Relaxed surfaces of BiO2BaI (P4/nmm)

Miller indices refer to the conventional cell with roughly a = 4.3 Å, c = 13.7 Å. A slab's termination, or an adsorbate's site, needn't be the most stable one. Unless it was free, the lattice is the bulk crystal's, which may come from another functional.

A (001) slab (2 Ba, 2 Bi, 2 I and 4 O atoms), relaxed in r2SCAN+rVV10:
10
Lattice="4.2785 0 0 0 4.2785 0 0 0 25.9663" pbc="T T F"
I 1.07 1.07 7.861
Ba 3.209 3.209 9.592
O 3.209 1.07 11.247
O 1.07 3.209 11.247
Bi 1.07 1.07 11.971
Bi 3.209 3.209 13.996
O 3.209 1.07 14.72
O 1.07 3.209 14.72
Ba 1.07 1.07 16.375
I 3.209 3.209 18.105

A (001) slab (4 Ba, 4 Bi, 4 I and 8 O atoms), relaxed in r2SCAN+rVV10 with the first 10 atoms held:
20
Lattice="4.2785 0 0 0 4.2785 0 0 0 39.0132" pbc="T T F"
Bi 3.209 3.209 13.996
O 3.209 1.07 14.72
O 1.07 3.209 14.72
Ba 1.07 1.07 16.369
I 3.209 3.209 18.066
I 1.07 1.07 20.947
Ba 3.209 3.209 22.644
O 3.209 1.07 24.293
O 1.07 3.209 24.293
Bi 1.07 1.07 25.017
I 1.07 1.07 7.861
Ba 3.209 3.209 9.592
O 3.209 1.07 11.247
O 1.07 3.209 11.247
Bi 1.07 1.07 11.971
Bi 3.209 3.209 27.043
O 3.209 1.07 27.766
O 1.07 3.209 27.766
Ba 1.07 1.07 29.422
I 3.209 3.209 31.152
